Relaxed structures from a DFT study of gaseous ZnCl2(NH3); name: amminedichlorozinc

They can include metastable forms and fragments. An ion may have rearranged or come apart. Learned potentials proposed many of the starting structures.

The neutral form of ZnCl2(NH3) (2 Cl, 3 H, 1 N and 1 Zn atoms, singlet), relaxed in ωB97X-D3(BJ):
7
pbc="F F F"
Zn 0.232 -0.521 -1.057
Cl 0.615 -2.58 -0.596
Cl 0.08 1.029 -2.529
N -0.178 0.4 0.81
H 0 -0.253 1.566
H -1.147 0.699 0.863
H 0.399 1.225 0.944

The cation of ZnCl2(NH3) (2 Cl, 3 H, 1 N and 1 Zn atoms, charge +1, doublet), relaxed in ωB97X-D3(BJ):
7
pbc="F F F"
Zn 0.442 0.396 -0.536
Cl 0.345 1.99 -2.047
Cl 2.491 0.486 -1.337
N -0.659 -0.575 0.788
H -1.026 -1.45 0.412
H -0.128 -0.818 1.624
H -1.464 -0.029 1.096

The anion of ZnCl2(NH3) (2 Cl, 3 H, 1 N and 1 Zn atoms, charge -1, doublet), relaxed in ωB97X-D3(BJ):
7
pbc="F F F"
Zn 0.792 -0.543 -1.132
Cl -1.225 -1.696 -1.459
Cl 0.676 1.713 -1.765
N 0.066 0.045 0.91
H -0.842 -0.406 0.908
H -0.037 1.045 0.777
H 0.571 -0.159 1.761

The neutral form of ZnCl(NH3) (1 Cl, 3 H, 1 N and 1 Zn atoms, doublet), relaxed in ωB97X-D3(BJ):
6
pbc="F F F"
Zn 1.497 -0.289 -0.671
Cl 2.128 0.223 1.389
N -0.66 -0.026 -0.267
H -1.081 0.756 -0.756
H -0.647 0.181 0.729
H -1.237 -0.845 -0.425

The cation of ZnCl(NH3) (1 Cl, 3 H, 1 N and 1 Zn atoms, charge +1, singlet), relaxed in ωB97X-D3(BJ):
6
pbc="F F F"
Zn 0.971 -0.457 0.432
Cl 2.685 -1.264 1.198
N -0.671 0.316 -0.299
H -0.52 0.75 -1.212
H -1.061 1.04 0.307
H -1.404 -0.384 -0.427

The anion of ZnCl(NH3) (1 Cl, 3 H, 1 N and 1 Zn atoms, charge -1, singlet), relaxed in ωB97X-D3(BJ):
6
pbc="F F F"
Zn 1.647 -1.723 0.394
Cl -0.042 -1.076 2.141
N -0.619 0.909 -0.701
H 0.326 1.28 -0.735
H -0.611 0.112 -1.33
H -0.702 0.499 0.23
